Relaxed surfaces of CsTb7Cu12Ni4Bi2Si14 (P4/mmm)

Miller indices refer to the conventional cell with roughly a = 4.0 Å, c = 43.4 Å. A slab's termination, or an adsorbate's site, needn't be the most stable one. Unless it was free, the lattice is the bulk crystal's, which may come from another functional.

A (001) slab (4 Bi, 2 Cs, 24 Cu, 8 Ni, 28 Si and 14 Tb atoms), relaxed in r2SCAN:
80
Lattice="5.6045 0 0 0 5.6045 0 0 0 59.8602" pbc="T T F"
Cs 0 0 8.518
Bi 2.802 0 10.99
Bi 0 2.802 10.99
Cu 1.398 1.398 12.861
Cu 4.206 1.398 12.861
Cu 1.398 4.206 12.861
Cu 4.206 4.206 12.861
Si 0 0 14.122
Si 2.802 2.802 14.109
Tb 2.802 0 15.258
Tb 0 2.802 15.258
Si 0 0 16.464
Si 2.802 2.802 16.459
Cu 1.402 1.402 17.768
Cu 4.203 1.402 17.768
Cu 1.402 4.203 17.768
Cu 4.203 4.203 17.768
Si 2.802 0 19.075
Si 0 2.802 19.075
Tb 0 0 20.241
Tb 2.802 2.802 20.241
Si 2.802 0 21.427
Si 0 2.802 21.427
Cu 1.401 1.401 22.718
Cu 4.204 1.401 22.718
Cu 1.401 4.204 22.718
Cu 4.204 4.204 22.718
Si 0 0 24.027
Si 2.802 2.802 24.026
Tb 2.802 0 25.176
Tb 0 2.802 25.176
Si 0 0 26.415
Si 2.802 2.802 26.415
Ni 1.401 1.401 27.557
Ni 4.203 1.401 27.557
Ni 1.401 4.203 27.557
Ni 4.203 4.203 27.557
Si 2.802 0 28.715
Si 0 2.802 28.715
Tb 0 0 29.93
Tb 2.802 2.802 29.93
Si 2.802 0 31.145
Si 0 2.802 31.145
Ni 1.401 1.401 32.303
Ni 4.203 1.401 32.303
Ni 1.401 4.203 32.303
Ni 4.203 4.203 32.303
Si 0 0 33.445
Si 2.802 2.802 33.445
Tb 2.802 0 34.685
Tb 0 2.802 34.685
Si 0 0 35.834
Si 2.802 2.802 35.833
Cu 1.402 1.402 37.142
Cu 4.203 1.402 37.142
Cu 1.402 4.203 37.142
Cu 4.203 4.203 37.142
Si 2.802 0 38.433
Si 0 2.802 38.433
Tb 0 0 39.619
Tb 2.802 2.802 39.619
Si 2.802 0 40.785
Si 0 2.802 40.785
Cu 1.401 1.401 42.092
Cu 4.204 1.401 42.092
Cu 1.401 4.204 42.092
Cu 4.204 4.204 42.092
Si 0 0 43.401
Si 2.802 2.802 43.396
Tb 2.802 0 44.602
Tb 0 2.802 44.602
Si 2.802 2.802 45.738
Si 0 0 45.751
Cu 1.404 1.404 46.999
Cu 4.2 1.404 46.999
Cu 1.404 4.2 46.999
Cu 4.2 4.2 46.999
Bi 2.802 0 48.87
Bi 0 2.802 48.87
Cs 2.802 2.802 51.342

A (101) slab (6 Bi, 3 Cs, 36 Cu, 12 Ni, 42 Si and 21 Tb atoms), relaxed in r2SCAN with the first 50 atoms held:
120
Lattice="3.963 0 0 0 43.6604 0 0 0 29.5166" pbc="T T F"
Cu 0 28.653 12.368
Si 0 7.872 12.464
Si 1.981 29.939 12.485
Cu 1.981 9.177 12.583
Si 1.981 32.282 12.699
Tb 0 11.643 12.807
Cu 0 33.585 12.817
Cu 1.981 14.108 13.032
Tb 1.981 36.086 13.045
Si 0 15.412 13.151
Cu 0 38.477 13.263
Si 0 17.792 13.368
Bi 1.981 40.342 13.433
Ni 1.981 18.928 13.471
Tb 0 21.291 13.687
Bi 1.981 2.239 13.94
Ni 1.981 23.653 13.902
Si 0 24.79 14.006
Cu 0 4.104 14.11
Si 0 27.169 14.222
Tb 1.981 6.496 14.328
Cu 1.981 28.473 14.341
Cu 0 8.997 14.556
Tb 0 30.939 14.566
Si 1.981 10.3 14.675
Cu 1.981 33.405 14.791
Si 1.981 12.642 14.888
Si 0 34.709 14.91
Cu 0 13.929 15.005
Si 0 37.044 15.122
Tb 1.981 16.377 15.229
Cu 1.981 38.297 15.237
Ni 0 18.748 15.445
Si 1.981 19.901 15.55
Cs 0 42.941 15.66
Si 1.981 22.321 15.77
Ni 0 23.474 15.875
Cu 1.981 3.925 16.083
Tb 1.981 25.844 16.091
Si 0 5.178 16.197
Cu 0 28.293 16.315
Si 0 7.512 16.41
Si 1.981 29.58 16.432
Cu 1.981 8.817 16.529
Si 1.981 31.922 16.645
Tb 0 11.283 16.754
Cu 0 33.225 16.764
Cu 1.981 13.749 16.979
Tb 1.981 35.726 16.992
Si 0 15.052 17.097
Si 0 6.117 8.215
Si 0 8.438 8.378
Cu 1.981 4.914 8.466
Cu 1.981 9.547 8.747
Tb 0 11.994 8.965
Si 0 15.756 9.032
Cu 1.981 14.564 9.196
Si 0 18.187 9.31
Ni 1.981 19.181 9.73
Tb 0 21.637 9.83
Cu 0 4.572 10.049
Si 0 25.159 9.956
Bi 1.981 2.669 10.054
Si 0 27.607 10.14
Ni 1.981 24.101 10.183
Tb 1.981 6.971 10.394
Cu 1.981 28.752 10.511
Cu 0 9.384 10.644
Si 1.981 10.693 10.728
Tb 0 31.298 10.739
Si 0 34.991 10.823
Si 1.981 13.037 10.918
Cu 0 14.346 11.036
Cu 1.981 33.819 10.991
Si 0 37.312 11.104
Tb 1.981 16.764 11.258
Cs 0 43.143 11.266
Ni 0 19.105 11.483
Cu 1.981 38.459 11.536
Si 1.981 20.272 11.642
Si 1.981 22.668 11.856
Ni 0 23.844 11.913
Tb 1.981 26.196 12.12
Cu 1.981 4.308 12.163
Si 0 5.538 12.223
Cu 0 38.074 17.247
Si 0 17.421 17.253
Ni 1.981 18.591 17.436
Bi 1.981 39.888 17.508
Tb 0 20.925 17.687
Ni 1.981 23.266 17.864
Si 0 24.45 17.898
Cu 0 3.803 17.972
Tb 1.981 6.168 18.159
Si 0 26.807 18.216
Bi 1.981 2.162 18.306
Cu 1.981 28.126 18.314
Cu 0 8.753 18.362
Tb 0 30.564 18.508
Si 1.981 9.914 18.737
Cu 1.981 32.964 18.744
Cu 0 13.479 18.797
Si 0 34.265 18.874
Si 1.981 12.282 18.959
Si 0 36.576 19.022
Tb 1.981 16.128 19.079
Ni 0 18.483 19.188
Cu 1.981 37.834 19.385
Si 1.981 19.445 19.615
Ni 0 23.052 19.607
Si 1.981 22.029 19.853
Tb 1.981 25.375 19.939
Cu 0 28.038 20.163
Si 1.981 29.178 20.532
Cu 0 32.721 20.581
Si 1.981 31.534 20.742
Cs 0 41.103 20.674
Tb 1.981 35.208 20.88
Cu 0 37.525 21.055
Bi 1.981 38.106 22.59

A (101) slab (10 Bi, 5 Cs, 60 Cu, 20 Ni, 70 Si and 35 Tb atoms), relaxed in r2SCAN with the first 50 atoms held:
200
Lattice="3.963 0 0 0 43.6604 0 0 0 37.4098" pbc="T T F"
Cu 0 28.293 16.315
Si 0 7.512 16.41
Si 1.981 29.58 16.432
Cu 1.981 8.817 16.529
Si 1.981 31.922 16.645
Tb 0 11.283 16.754
Cu 0 33.225 16.764
Cu 1.981 13.749 16.979
Tb 1.981 35.726 16.992
Si 0 15.052 17.097
Cu 0 38.117 17.21
Si 0 17.432 17.314
Ni 1.981 18.568 17.418
Bi 1.981 39.982 17.38
Tb 0 20.931 17.633
Ni 1.981 23.294 17.849
Bi 1.981 1.88 17.887
Si 0 24.43 17.952
Cu 0 3.745 18.057
Si 0 26.809 18.169
Tb 1.981 6.136 18.274
Cu 1.981 28.113 18.288
Cu 0 8.637 18.502
Tb 0 30.579 18.513
Si 1.981 9.94 18.621
Cu 1.981 33.045 18.737
Si 1.981 12.282 18.835
Si 0 34.35 18.856
Cu 0 13.569 18.952
Si 0 36.684 19.069
Tb 1.981 16.018 19.175
Cu 1.981 37.937 19.183
Ni 0 18.388 19.391
Si 1.981 19.541 19.496
Cs 0 42.581 19.607
Si 1.981 21.961 19.717
Ni 0 23.114 19.822
Cu 1.981 3.565 20.03
Tb 1.981 25.485 20.038
Si 0 4.818 20.144
Cu 0 27.933 20.261
Si 0 7.153 20.357
Si 1.981 29.22 20.378
Cu 1.981 8.457 20.476
Si 1.981 31.562 20.592
Tb 0 10.923 20.701
Cu 0 32.865 20.711
Cu 1.981 13.389 20.925
Tb 1.981 35.366 20.939
Si 0 14.693 21.044
Si 0 6.197 8.215
Si 0 8.522 8.37
Cu 1.981 5.01 8.487
Cu 1.981 9.639 8.731
Tb 0 12.076 8.954
Si 0 15.811 9.02
Cu 1.981 14.622 9.183
Si 0 18.235 9.314
Ni 1.981 19.222 9.742
Tb 0 21.654 9.832
Si 0 25.117 9.947
Cu 0 4.637 10.042
Bi 1.981 2.696 10.065
Si 0 27.554 10.101
Ni 1.981 24.067 10.188
Tb 1.981 7.1 10.381
Cu 1.981 28.701 10.48
Cu 0 9.48 10.637
Si 1.981 10.771 10.72
Tb 0 31.29 10.724
Si 0 34.851 10.786
Si 1.981 13.11 10.916
Cu 1.981 33.697 10.949
Cu 0 14.406 11.028
Si 0 37.172 11.006
Cs 0 42.989 11.066
Tb 1.981 16.796 11.266
Ni 0 19.125 11.498
Cu 1.981 38.316 11.451
Si 1.981 20.284 11.669
Si 1.981 22.669 11.887
Ni 0 23.839 11.93
Cu 1.981 4.481 12.032
Tb 1.981 26.175 12.123
Si 0 5.663 12.2
Cu 0 28.584 12.324
Si 1.981 29.888 12.45
Si 0 7.985 12.474
Cu 1.981 9.28 12.585
Si 1.981 32.229 12.702
Tb 0 11.713 12.823
Cu 0 33.531 12.857
Cu 1.981 14.153 13.039
Tb 1.981 35.943 13.018
Cu 0 38.366 13.096
Si 0 15.447 13.154
Bi 1.981 40.277 13.329
Si 0 17.804 13.38
Ni 1.981 18.935 13.492
Bi 1.981 2.305 13.599
Tb 0 21.296 13.719
Ni 1.981 23.662 13.926
Cu 0 4.161 14.043
Si 0 24.799 14.018
Si 0 27.161 14.223
Tb 1.981 6.532 14.31
Cu 1.981 28.457 14.34
Cu 0 9.04 14.589
Tb 0 30.899 14.576
Si 1.981 10.336 14.687
Cu 1.981 33.373 14.79
Si 1.981 12.672 14.893
Si 0 34.696 14.915
Cu 0 13.953 15.004
Si 0 37.044 15.089
Tb 1.981 16.387 15.24
Cu 1.981 38.295 15.178
Ni 0 18.758 15.456
Cs 0 43.012 15.48
Si 1.981 19.905 15.565
Si 1.981 22.324 15.784
Ni 0 23.473 15.881
Cu 1.981 3.901 16.008
Tb 1.981 25.847 16.102
Si 0 5.163 16.17
Si 0 17.071 21.25
Cu 0 37.744 21.176
Ni 1.981 18.205 21.348
Bi 1.981 39.616 21.356
Tb 0 20.569 21.559
Ni 1.981 22.932 21.782
Bi 1.981 1.56 21.894
Si 0 24.064 21.887
Cu 0 3.397 22.018
Si 0 26.439 22.116
Tb 1.981 5.811 22.211
Cu 1.981 27.734 22.223
Cu 0 8.315 22.432
Tb 0 30.181 22.442
Si 1.981 9.608 22.572
Cu 1.981 32.653 22.689
Si 1.981 11.942 22.801
Si 0 33.972 22.802
Cu 0 13.224 22.92
Si 0 36.315 23.036
Tb 1.981 15.647 23.113
Cu 1.981 37.565 23.199
Ni 0 18.043 23.31
Si 1.981 19.178 23.422
Si 1.981 21.592 23.643
Ni 0 22.729 23.734
Si 0 4.56 24.021
Tb 1.981 25.116 23.978
Cu 1.981 3.237 24.087
Cu 0 27.522 24.228
Si 0 6.861 24.317
Si 1.981 28.798 24.332
Cu 1.981 8.168 24.44
Si 1.981 31.128 24.522
Cu 0 32.424 24.604
Cs 0 43.073 24.571
Tb 0 10.575 24.662
Cu 1.981 13.017 24.918
Tb 1.981 34.927 24.879
Si 0 14.335 25.05
Si 0 16.712 25.126
Cu 0 37.342 25.168
Ni 1.981 17.874 25.318
Bi 1.981 39.202 25.391
Tb 0 20.198 25.555
Ni 1.981 22.523 25.745
Cu 0 3.156 25.776
Si 0 23.697 25.766
Tb 1.981 5.489 26.077
Si 0 26.046 26.119
Cu 1.981 27.362 26.224
Cu 0 8.058 26.285
Tb 0 29.795 26.405
Cu 1.981 32.183 26.614
Si 1.981 9.205 26.658
Cu 0 12.762 26.733
Si 0 33.486 26.724
Si 1.981 11.567 26.893
Si 0 35.796 26.897
Tb 1.981 15.454 26.993
Bi 1.981 2.168 27.08
Ni 0 17.765 27.069
Cu 1.981 37.051 27.238
Si 1.981 18.729 27.501
Ni 0 22.312 27.487
Si 1.981 21.286 27.736
Tb 1.981 24.6 27.833
Cu 0 27.275 28.064
Si 1.981 28.417 28.434
Cu 0 31.959 28.45
Si 1.981 30.779 28.625
Cs 0 40.183 28.692
Tb 1.981 34.404 28.753
Cu 0 36.711 28.95
Bi 1.981 37.2 30.536

A (115) slab (8 Bi, 4 Cs, 48 Cu, 16 Ni, 56 Si and 28 Tb atoms), relaxed in r2SCAN with the first 67 atoms held:
160
Lattice="5.6045 0 0 2.8023 45.682 0 0 0 28.6323" pbc="T T F"
Cu 1.401 9.101 12.168
Cu 4.203 9.101 12.168
Si 5.605 22.873 12.19
Tb 5.605 32.082 12.214
Si 2.802 5.203 12.384
Ni 1.401 19.083 12.441
Ni 4.203 19.083 12.441
Si 2.802 33.17 12.564
Bi 2.802 42.322 12.569
Tb 5.605 6.314 12.742
Si 5.605 15.239 12.674
Cu 4.203 29.262 12.777
Cu 7.006 29.262 12.777
Tb 2.802 16.395 13.047
Si 2.802 25.348 12.988
Si 2.802 7.441 13.106
Cu 1.401 3.528 13.317
Cu 4.203 3.528 13.317
Si 5.605 17.551 13.419
Tb 5.605 26.475 13.351
Bi 5.605 36.15 13.524
Si 5.605 45.302 13.529
Ni 1.401 13.707 13.653
Ni 4.203 13.707 13.653
Si 2.802 27.587 13.709
Tb 5.605 0.707 13.88
Si 5.605 9.917 13.903
Cu 4.203 23.689 13.925
Cu 7.006 23.689 13.925
Si 2.802 19.739 14.124
Si 2.802 1.851 14.248
Tb 2.802 11.011 14.256
Cu 4.203 33.938 14.284
Cu 7.006 33.938 14.284
Cs 2.802 38.806 14.38
Tb 5.605 20.919 14.505
Si 5.605 30.079 14.512
Cu 4.203 43.674 14.477
Cu 7.006 43.674 14.477
Si 5.605 12.191 14.636
Cu 1.401 8.241 14.835
Cu 4.203 8.241 14.835
Si 2.802 22.013 14.857
Tb 2.802 31.223 14.881
Si 5.605 4.343 15.051
Ni 1.401 18.223 15.108
Ni 4.203 18.223 15.108
Si 5.605 32.311 15.231
Bi 5.605 41.462 15.236
Si 2.802 14.379 15.341
Tb 2.802 5.455 15.41
Cu 4.203 28.403 15.444
Cu 7.006 28.403 15.444
Tb 5.605 15.535 15.714
Si 5.605 24.489 15.655
Si 5.605 6.582 15.773
Cu 1.401 2.668 15.984
Cu 4.203 2.668 15.984
Tb 2.802 25.616 16.018
Si 2.802 16.692 16.086
Bi 2.802 35.291 16.192
Si 2.802 44.442 16.196
Ni 1.401 12.847 16.32
Ni 4.203 12.847 16.32
Si 5.605 26.728 16.376
Tb 5.605 45.53 16.547
Si 2.802 9.058 16.571
Bi 5.605 37.312 7.76
Si 5.605 11.679 8.423
Cs 2.802 42.388 8.537
Tb 2.802 12.755 9.001
Si 5.605 31.9 9.085
Bi 2.802 38.174 9.099
Si 5.605 13.771 9.399
Bi 5.605 44.95 9.424
Cu 4.068 35.851 9.494
Cu 7.141 35.851 9.494
Si 5.605 6.078 9.584
Cu 1.306 10.099 9.582
Cu 4.299 10.099 9.582
Tb 2.802 32.948 9.636
Si 5.605 34.138 9.783
Tb 2.802 7.185 10.149
Si 2.802 16.155 10.077
Si 5.605 26.22 10.222
Cu 4.313 30.275 10.191
Cu 6.896 30.275 10.191
Si 5.605 8.287 10.325
Tb 5.605 17.261 10.448
Cu 1.304 4.516 10.747
Cu 4.301 4.516 10.747
Si 5.605 0.421 10.785
Si 2.802 18.332 10.835
Tb 2.802 27.357 10.752
Ni 1.386 14.608 10.919
Ni 4.218 14.608 10.919
Si 5.605 28.442 10.934
Si 2.802 10.785 11.209
Tb 2.802 1.685 11.3
Cs 5.605 39.667 11.306
Si 5.605 2.682 11.443
Cu 4.297 24.652 11.362
Cu 6.912 24.652 11.362
Si 5.605 20.611 11.551
Tb 5.605 11.92 11.677
Cu 4.25 34.747 11.683
Cu 6.959 34.747 11.683
Si 2.802 30.919 11.829
Cu 4.214 44.563 11.805
Cu 6.995 44.563 11.805
Tb 2.802 21.741 11.874
Si 2.802 13.106 11.956
Cu 1.434 22.846 16.625
Cu 4.171 22.846 16.625
Si 5.605 18.892 16.787
Cu 4.072 32.983 16.846
Cu 7.137 32.983 16.846
Si 5.605 1.016 16.913
Tb 5.605 10.182 16.951
Tb 2.802 19.993 17.114
Cu 4.255 42.871 17.12
Cu 6.954 42.871 17.12
Si 2.802 11.322 17.296
Si 2.802 29.247 17.261
Cu 1.488 7.292 17.407
Cu 4.117 7.292 17.407
Tb 5.605 30.339 17.482
Si 5.605 21.176 17.557
Ni 1.394 17.367 17.733
Ni 4.21 17.367 17.733
Bi 2.802 40.463 17.72
Si 2.802 3.541 17.81
Tb 5.605 4.601 18.006
Si 5.605 13.541 18.005
Cu 4.116 27.443 17.999
Cu 7.093 27.443 17.999
Si 2.802 31.438 18.074
Cs 5.605 37.478 18.065
Tb 2.802 14.654 18.424
Cu 1.496 1.723 18.531
Cu 4.109 1.723 18.531
Si 2.802 23.681 18.459
Si 2.802 5.735 18.555
Tb 5.605 24.758 18.615
Si 5.605 15.837 18.745
Ni 1.367 12.02 18.829
Ni 4.238 12.02 18.829
Si 5.605 43.659 19.058
Cu 1.515 21.847 19.159
Cu 4.09 21.847 19.159
Si 2.802 25.895 19.167
Tb 2.802 44.789 19.173
Si 2.802 18.067 19.427
Cu 4.067 42.003 19.411
Cu 7.142 42.003 19.411
Si 2.802 0.218 19.725
Tb 5.605 19.149 19.809
Ni 1.434 16.547 20.262
Ni 4.17 16.547 20.262
Si 2.802 20.267 20.299

A (101) slab (6 Bi, 3 Cs, 36 Cu, 12 Ni, 42 Si and 21 Tb atoms), relaxed in r2SCAN with the first 43 atoms held:
120
Lattice="3.963 0 0 0 43.6604 0 0 0 28.0045" pbc="T T F"
Ni 1.981 18.928 11.921
Bi 1.981 40.342 11.883
Tb 0 21.291 12.137
Bi 1.981 2.239 12.39
Ni 1.981 23.653 12.352
Si 0 24.79 12.456
Cu 0 4.104 12.56
Si 0 27.169 12.672
Tb 1.981 6.496 12.778
Cu 1.981 28.473 12.791
Cu 0 8.997 13.006
Tb 0 30.939 13.016
Si 1.981 10.3 13.125
Cu 1.981 33.405 13.241
Si 1.981 12.642 13.338
Si 0 34.709 13.36
Cu 0 13.929 13.455
Si 0 37.044 13.572
Tb 1.981 16.377 13.678
Cu 1.981 38.297 13.687
Ni 0 18.748 13.895
Si 1.981 19.901 14
Cs 0 42.941 14.11
Si 1.981 22.321 14.22
Ni 0 23.474 14.325
Cu 1.981 3.925 14.533
Tb 1.981 25.844 14.541
Si 0 5.178 14.647
Cu 0 28.293 14.765
Si 0 7.512 14.86
Si 1.981 29.58 14.882
Cu 1.981 8.817 14.979
Si 1.981 31.922 15.095
Tb 0 11.283 15.204
Cu 0 33.225 15.214
Cu 1.981 13.749 15.429
Tb 1.981 35.726 15.442
Si 0 15.052 15.547
Cu 0 38.117 15.66
Si 0 17.432 15.764
Bi 1.981 39.982 15.83
Ni 1.981 18.568 15.868
Tb 0 20.931 16.083
Bi 1.981 3.97 7.286
Tb 0 21.896 8.357
Si 0 25.156 8.406
Si 0 27.584 8.558
Ni 1.981 24.097 8.665
Cu 0 4.587 8.801
Tb 1.981 6.921 8.923
Cu 1.981 28.724 8.941
Si 1.981 10.664 9.037
Cs 0 0.987 9.212
Cu 0 9.472 9.193
Si 1.981 13.023 9.24
Tb 0 31.3 9.179
Si 0 34.913 9.259
Cu 1.981 33.75 9.412
Si 0 37.229 9.534
Cu 0 14.167 9.615
Si 1.981 20.167 9.812
Tb 1.981 16.837 9.852
Cu 1.981 38.368 10.001
Ni 0 19.182 10.136
Si 1.981 22.632 10.336
Ni 0 23.836 10.379
Cu 1.981 4.329 10.502
Tb 1.981 26.187 10.585
Si 0 5.611 10.789
Cu 0 28.606 10.785
Si 0 7.927 10.899
Si 1.981 29.914 10.91
Cu 1.981 9.23 11.03
Si 1.981 32.252 11.147
Tb 0 11.646 11.26
Cu 0 33.557 11.297
Cu 1.981 14.088 11.452
Tb 1.981 35.979 11.498
Si 0 15.413 11.556
Cu 0 38.436 11.622
Si 0 17.777 11.855
Ni 1.981 23.294 16.299
Si 0 24.468 16.337
Bi 1.981 1.933 16.37
Cu 0 3.822 16.625
Tb 1.981 6.244 16.726
Si 0 26.818 16.666
Cu 1.981 28.135 16.767
Cu 0 8.654 16.925
Tb 0 30.573 16.957
Si 1.981 9.951 17.066
Cu 1.981 32.99 17.191
Si 1.981 12.278 17.291
Si 0 34.295 17.321
Cu 0 13.56 17.381
Si 0 36.611 17.432
Tb 1.981 15.964 17.637
Cu 1.981 37.893 17.722
Ni 0 18.403 17.845
Si 1.981 19.603 17.949
Ni 0 23.074 18.037
Cu 1.981 3.879 18.263
Si 1.981 22.059 18.281
Tb 1.981 25.385 18.386
Cu 0 28.053 18.612
Si 0 5.013 18.721
Cu 1.981 8.472 18.815
Si 0 7.327 18.981
Tb 0 10.904 19.047
Si 1.981 29.198 18.978
Cu 0 32.749 19.024
Cs 0 41.24 19.012
Si 1.981 31.555 19.182
Cu 1.981 13.408 19.273
Tb 1.981 35.301 19.298
Cu 0 37.635 19.42
Ni 1.981 17.958 19.459
Si 0 14.536 19.616
Si 0 16.939 19.698
Bi 1.981 38.258 20.933

A (102) slab (6 Bi, 3 Cs, 36 Cu, 12 Ni, 42 Si and 21 Tb atoms), relaxed in r2SCAN with the first 54 atoms held:
120
Lattice="3.963 0 0 0 44.1967 0 0 0 30.3024" pbc="T T F"
Cu 1.981 28.483 12.546
Si 0 7.421 12.735
Bi 1.981 40.385 12.701
Ni 0 18.698 12.776
Cu 1.981 8.71 12.97
Si 1.981 19.837 12.984
Tb 0 30.919 12.99
Tb 0 11.146 13.414
Si 1.981 22.227 13.42
Cu 1.981 33.355 13.434
Ni 0 23.366 13.627
Bi 1.981 1.679 13.702
Si 0 34.644 13.669
Cu 1.981 13.582 13.858
Cu 0 3.522 14.038
Si 0 14.87 14.093
Tb 1.981 25.708 14.054
Si 0 36.95 14.089
Cu 1.981 38.188 14.315
Tb 1.981 5.884 14.469
Si 0 17.22 14.521
Cu 0 28.127 14.495
Ni 1.981 18.343 14.726
Si 1.981 29.398 14.727
Cu 0 8.355 14.919
Si 1.981 31.712 15.149
Si 1.981 9.642 15.154
Tb 0 20.677 15.151
Cs 0 42.775 15.151
Cu 0 32.999 15.383
Si 1.981 11.955 15.575
Ni 1.981 23.011 15.577
Cu 0 13.227 15.807
Si 0 24.134 15.781
Tb 1.981 35.47 15.834
Cu 1.981 3.166 15.987
Si 0 4.404 16.213
Tb 1.981 15.646 16.248
Si 0 26.484 16.21
Cu 0 37.832 16.264
Cu 1.981 27.772 16.445
Si 0 6.71 16.634
Bi 1.981 39.675 16.6
Ni 0 17.988 16.675
Cu 1.981 7.999 16.868
Si 1.981 19.127 16.883
Tb 0 30.208 16.889
Tb 0 10.435 17.313
Si 1.981 21.517 17.318
Cu 1.981 32.644 17.333
Ni 0 22.656 17.526
Bi 1.981 0.969 17.601
Si 0 33.933 17.568
Cu 1.981 12.871 17.757
Si 0 6.059 8.332
Cu 1.981 4.84 8.475
Si 0 8.351 8.713
Cu 1.981 9.421 9.184
Si 1.981 23.195 9.47
Tb 0 11.827 9.614
Bi 1.981 2.465 9.843
Ni 0 23.994 9.944
Cu 0 4.363 10.027
Si 0 15.558 10.036
Cu 1.981 14.358 10.079
Tb 1.981 26.338 10.229
Si 0 17.94 10.517
Tb 1.981 6.709 10.591
Cu 0 28.933 10.736
Si 1.981 30.133 10.701
Cs 0 43.48 10.916
Ni 1.981 18.878 11.01
Cu 0 9.086 11.055
Tb 0 21.357 11.149
Si 1.981 32.475 11.136
Si 1.981 10.38 11.262
Cu 0 33.601 11.603
Si 1.981 12.693 11.659
Ni 1.981 23.72 11.707
Cu 0 13.979 11.899
Si 0 24.865 11.958
Cu 1.981 3.898 12.098
Tb 1.981 36.084 12.068
Si 0 5.118 12.286
Tb 1.981 16.36 12.331
Si 0 27.209 12.266
Cu 0 38.66 12.605
Cu 0 2.694 17.697
Si 0 14.145 18.036
Tb 1.981 24.994 17.971
Si 0 36.236 18.016
Tb 1.981 5.27 18.234
Cu 1.981 37.456 18.204
Si 0 16.489 18.345
Cu 0 27.375 18.403
Ni 1.981 17.634 18.595
Si 1.981 28.661 18.643
Cu 0 7.753 18.7
Si 1.981 30.974 19.04
Si 1.981 8.879 19.167
Tb 0 19.997 19.153
Cu 0 32.268 19.247
Ni 1.981 22.476 19.292
Cs 0 42.071 19.386
Si 1.981 11.221 19.601
Cu 0 12.421 19.566
Tb 1.981 34.645 19.711
Si 0 23.414 19.786
Tb 1.981 15.016 20.073
Cu 1.981 26.996 20.224
Si 0 25.796 20.267
Cu 0 36.991 20.276
Ni 0 17.36 20.359
Bi 1.981 38.888 20.459
Tb 0 29.527 20.688
Si 1.981 18.159 20.833
Cu 1.981 31.933 21.119
Si 0 33.003 21.589
Cu 1.981 36.513 21.827
Si 0 35.295 21.971

A (100) slab (6 Bi, 3 Cs, 36 Cu, 12 Ni, 42 Si and 21 Tb atoms), relaxed in r2SCAN with the first 40 atoms held:
120
Lattice="3.963 0 0 0 43.4802 0 0 0 26.2875" pbc="T T F"
Bi 1.981 2.791 12.153
Cu 0 4.663 12.153
Tb 1.981 7.064 12.153
Cu 0 9.576 12.153
Si 1.981 10.884 12.153
Si 1.981 13.236 12.153
Cu 0 14.528 12.153
Tb 1.981 16.987 12.153
Ni 0 19.368 12.153
Si 1.981 20.525 12.153
Si 1.981 22.955 12.153
Ni 0 24.113 12.153
Tb 1.981 26.493 12.153
Cu 0 28.952 12.153
Si 1.981 30.244 12.153
Si 1.981 32.596 12.153
Cu 0 33.904 12.153
Tb 1.981 36.416 12.153
Cu 0 38.817 12.153
Bi 1.981 40.69 12.153
Cs 0 0 14.134
Cu 1.981 4.663 14.134
Si 0 5.921 14.134
Si 0 8.266 14.134
Cu 1.981 9.576 14.134
Tb 0 12.052 14.134
Cu 1.981 14.528 14.134
Si 0 15.837 14.134
Si 0 18.227 14.134
Ni 1.981 19.368 14.134
Tb 0 21.74 14.134
Ni 1.981 24.113 14.134
Si 0 25.254 14.134
Si 0 27.643 14.134
Cu 1.981 28.952 14.134
Tb 0 31.428 14.134
Cu 1.981 33.904 14.134
Si 0 35.214 14.134
Si 0 37.559 14.134
Cu 1.981 38.817 14.134
Bi 1.981 3.31 7.64
Bi 1.981 40.17 7.64
Si 1.981 10.872 8.045
Si 1.981 13.24 8.039
Si 1.981 30.241 8.039
Si 1.981 32.608 8.045
Si 1.981 20.444 8.061
Si 1.981 23.036 8.061
Cu 0 4.793 8.331
Tb 1.981 7.097 8.319
Cu 0 9.693 8.315
Cu 0 14.413 8.305
Tb 1.981 17.107 8.282
Tb 1.981 26.374 8.282
Cu 0 29.067 8.305
Cu 0 33.787 8.315
Tb 1.981 36.383 8.319
Cu 0 38.687 8.331
Ni 0 19.448 8.401
Ni 0 24.033 8.401
Cs 0 0 9.275
Cu 1.981 14.506 10.143
Si 0 15.833 10.121
Tb 0 21.74 10.119
Si 0 27.648 10.121
Cu 1.981 28.974 10.143
Cu 1.981 4.649 10.15
Si 0 5.979 10.236
Si 0 8.309 10.158
Cu 1.981 9.625 10.157
Tb 0 12.052 10.174
Si 0 18.209 10.229
Ni 1.981 19.392 10.154
Ni 1.981 24.088 10.154
Si 0 25.272 10.229
Tb 0 31.428 10.174
Cu 1.981 33.855 10.157
Si 0 35.171 10.158
Si 0 37.502 10.236
Cu 1.981 38.832 10.15
Tb 1.981 7.182 16.115
Cu 0 9.602 16.086
Si 1.981 10.916 16.117
Si 1.981 13.267 16.142
Cu 0 14.58 16.142
Tb 1.981 17.011 16.142
Ni 0 19.363 16.131
Si 1.981 20.539 16.079
Si 1.981 22.942 16.079
Ni 0 24.118 16.131
Tb 1.981 26.469 16.142
Cu 0 28.9 16.142
Si 1.981 30.213 16.142
Si 1.981 32.564 16.117
Cu 0 33.879 16.086
Tb 1.981 36.299 16.115
Bi 1.981 2.839 16.157
Cu 0 4.768 16.239
Cu 0 38.712 16.239
Bi 1.981 40.641 16.157
Cu 1.981 4.95 17.871
Ni 1.981 19.277 17.883
Ni 1.981 24.204 17.883
Cu 1.981 38.53 17.871
Cu 1.981 9.595 17.988
Tb 0 12.043 17.99
Cu 1.981 14.63 17.996
Tb 0 21.74 18.006
Cu 1.981 28.851 17.996
Tb 0 31.437 17.99
Cu 1.981 33.885 17.988
Cs 0 0 18.223
Si 0 6.128 18.221
Si 0 18.25 18.21
Si 0 25.23 18.21
Si 0 37.352 18.221
Si 0 8.457 18.257
Si 0 15.803 18.265
Si 0 27.677 18.265
Si 0 35.023 18.257
